Relaxed structures from a DFT study of Ge on Si's site next to interstitial Cu in Si (Fd-3m)

They can include metastable forms, forms that only their symmetry keeps from distorting, and reference structures, such as a clean host or a free molecule. Many lattices were held, and may come from another functional. Learned potentials proposed many of the starting structures, and made any amorphous part.

A supercell with the defect (1 Cu, 1 Ge and 215 Si atoms, charge +1), relaxed in r2SCAN:
217
Lattice="16.3327 0 0 0 0 16.3327 0 -16.3327 0" pbc="T T T"
Si 6.125 -15.652 0.681
Si 0.681 -15.648 0.681
Si 11.568 -15.648 0.68
Si 3.403 -12.93 0.681
Si 8.846 -12.93 0.681
Si 14.291 -12.93 0.681
Si 0.681 -10.212 0.681
Si 6.125 -10.209 0.681
Si 11.569 -10.212 0.682
Si 3.407 -7.487 0.681
Si 8.843 -7.486 0.681
Si 14.291 -7.512 0.689
Si 0.708 -4.764 0.687
Si 6.125 -4.764 0.681
Si 11.542 -4.765 0.689
Cu 14.283 -4.771 0.699
Si 3.407 -2.041 0.681
Si 8.843 -2.041 0.68
Si 14.291 -2.014 0.687
Si 4.766 -14.289 2.041
Si 10.207 -14.29 2.043
Si 15.653 -14.289 2.042
Si 2.043 -11.57 2.043
Si 7.484 -11.571 2.041
Si 12.93 -11.571 2.042
Si 10.196 -8.859 2.036
Si 4.765 -8.848 2.043
Si 7.484 -6.125 2.042
Si 4.766 -3.402 2.042
Si 2.053 -0.669 2.035
Si 7.485 -0.679 2.043
Si 15.662 -8.855 2.055
Si 12.888 -6.167 2.086
Si 2.051 -6.133 2.054
Si 10.2 -3.393 2.055
Si 15.692 -3.363 2.08
Si 12.921 -0.672 2.054
Si 8.845 -15.651 3.403
Si 3.407 -15.648 3.406
Si 14.292 -15.646 3.405
Si 0.681 -12.93 3.404
Si 6.124 -12.931 3.404
Si 11.568 -12.93 3.404
Si 3.404 -10.21 3.403
Si 8.841 -10.214 3.407
Si 14.29 -10.214 3.405
Si 0.686 -7.491 3.408
Si 6.125 -7.487 3.404
Si 11.529 -7.526 3.444
Si 3.409 -4.763 3.405
Si 8.841 -4.765 3.405
Si 14.29 -4.765 3.424
Si 0.717 -2.005 3.44
Si 6.125 -2.041 3.404
Si 11.564 -2.037 3.408
Si 2.043 -14.289 4.764
Si 7.485 -14.291 4.764
Si 12.929 -14.289 4.766
Si 4.764 -11.569 4.764
Si 10.207 -11.571 4.764
Si 15.654 -11.571 4.765
Si 2.046 -8.851 4.768
Si 12.936 -8.86 4.777
Si 7.484 -8.848 4.764
Si 4.766 -6.126 4.766
Si 10.195 -6.119 4.777
Si 15.661 -6.134 4.768
Si 2.054 -3.408 4.775
Si 7.484 -3.401 4.765
Si 12.921 -3.394 4.768
Si 4.766 -0.679 4.764
Si 10.204 -0.676 4.768
Si 15.646 -0.669 4.775
Si 6.125 -15.652 6.126
Si 11.568 -15.651 6.126
Si 0.684 -15.647 6.13
Si 3.403 -12.93 6.126
Si 8.846 -12.931 6.126
Si 14.291 -12.93 6.125
Si 0.681 -10.21 6.126
Si 6.124 -10.209 6.126
Si 11.565 -10.215 6.131
Si 3.404 -7.487 6.126
Si 8.84 -7.49 6.131
Si 14.29 -7.486 6.129
Si 0.681 -4.764 6.129
Si 6.125 -4.764 6.125
Si 11.568 -4.765 6.129
Si 3.408 -2.039 6.13
Si 8.845 -2.041 6.126
Si 14.291 -2.042 6.129
Si 4.764 -14.29 7.486
Si 10.207 -14.291 7.486
Si 15.653 -14.288 7.486
Si 2.043 -11.569 7.486
Si 7.486 -11.569 7.486
Si 12.93 -11.572 7.487
Si 4.764 -8.848 7.486
Si 10.207 -8.848 7.487
Si 15.654 -8.848 7.487
Si 2.043 -6.126 7.486
Si 7.482 -6.125 7.487
Si 12.93 -6.125 7.487
Si 4.767 -3.402 7.486
Si 10.207 -3.401 7.486
Si 15.653 -3.402 7.487
Si 2.043 -0.679 7.486
Si 7.486 -0.679 7.486
Si 12.929 -0.679 7.486
Si 3.404 -15.651 8.847
Si 8.846 -15.652 8.847
Si 14.291 -15.649 8.844
Si 0.681 -12.93 8.847
Si 6.124 -12.93 8.847
Si 11.567 -12.931 8.848
Si 3.403 -10.209 8.847
Si 8.845 -10.209 8.848
Si 14.291 -10.211 8.845
Si 0.681 -7.487 8.847
Si 6.124 -7.488 8.848
Si 11.567 -7.487 8.846
Si 3.405 -4.764 8.844
Si 8.844 -4.764 8.844
Si 14.291 -4.764 8.846
Si 0.682 -2.04 8.846
Si 6.125 -2.041 8.847
Si 11.568 -2.041 8.847
Si 2.043 -14.289 10.206
Si 7.486 -14.291 10.207
Si 12.931 -14.289 10.206
Si 4.764 -11.569 10.207
Si 10.207 -11.57 10.207
Si 15.653 -11.57 10.206
Si 12.928 -8.852 10.202
Si 2.043 -8.847 10.206
Si 7.485 -8.848 10.207
Si 4.766 -6.124 10.206
Si 10.202 -6.127 10.202
Si 15.652 -6.124 10.205
Si 2.048 -3.4 10.202
Si 7.484 -3.402 10.206
Si 12.931 -3.403 10.205
Si 4.765 -0.679 10.206
Si 10.208 -0.68 10.206
Si 15.655 -0.674 10.201
Si 6.125 -15.651 11.568
Si 0.681 -15.649 11.567
Si 11.566 -15.648 11.565
Si 3.404 -12.93 11.568
Si 8.846 -12.93 11.568
Si 14.291 -12.93 11.569
Si 0.683 -10.213 11.565
Si 6.125 -10.209 11.568
Si 11.568 -10.211 11.568
Si 3.407 -7.489 11.565
Si 8.844 -7.487 11.567
Si 14.291 -7.494 11.558
Si 0.689 -4.764 11.557
Si 6.125 -4.764 11.569
Si 11.561 -4.764 11.558
Si 3.405 -2.041 11.567
Si 8.842 -2.039 11.565
Si 14.291 -2.034 11.557
Si 4.766 -14.289 12.929
Si 10.207 -14.289 12.929
Si 15.654 -14.289 12.928
Si 2.043 -11.57 12.929
Si 7.485 -11.57 12.929
Si 12.929 -11.57 12.929
Si 10.199 -8.856 12.924
Si 15.646 -8.858 12.92
Si 4.766 -8.848 12.929
Si 12.896 -6.159 12.901
Si 2.053 -6.118 12.92
Si 7.485 -6.126 12.929
Si 4.766 -3.4 12.928
Si 10.197 -3.409 12.92
Si 15.689 -3.366 12.899
Si 2.053 -0.669 12.924
Si 7.485 -0.679 12.929
Si 12.937 -0.669 12.92
Si 3.407 -15.648 14.291
Si 8.839 -15.645 14.288
Si 14.291 -15.647 14.291
Si 0.681 -12.93 14.291
Si 6.125 -12.93 14.291
Si 11.568 -12.93 14.291
Si 3.41 -10.215 14.288
Si 8.843 -10.212 14.291
Si 14.291 -10.212 14.291
Si 0.721 -7.526 14.258
Si 6.125 -7.487 14.291
Si 11.556 -7.499 14.287
Si 3.408 -4.764 14.291
Si 8.842 -4.763 14.291
Ge 14.292 -4.762 14.254
Si 0.695 -2.027 14.285
Si 6.125 -2.041 14.291
Si 11.529 -2.002 14.258
Si 12.922 -8.851 15.644
Si 15.709 -6.18 15.637
Si 10.203 -6.133 15.644
Si 2.048 -3.394 15.642
Si 12.874 -3.345 15.637
Si 15.661 -0.675 15.642
Si 2.044 -14.289 15.65
Si 7.484 -14.288 15.652
Si 12.93 -14.289 15.652
Si 4.767 -11.571 15.652
Si 10.207 -11.57 15.651
Si 15.653 -11.571 15.652
Si 2.058 -8.863 15.658
Si 7.485 -8.848 15.651
Si 4.766 -6.125 15.652
Si 7.484 -3.402 15.652
Si 4.766 -0.679 15.65
Si 10.193 -0.664 15.657
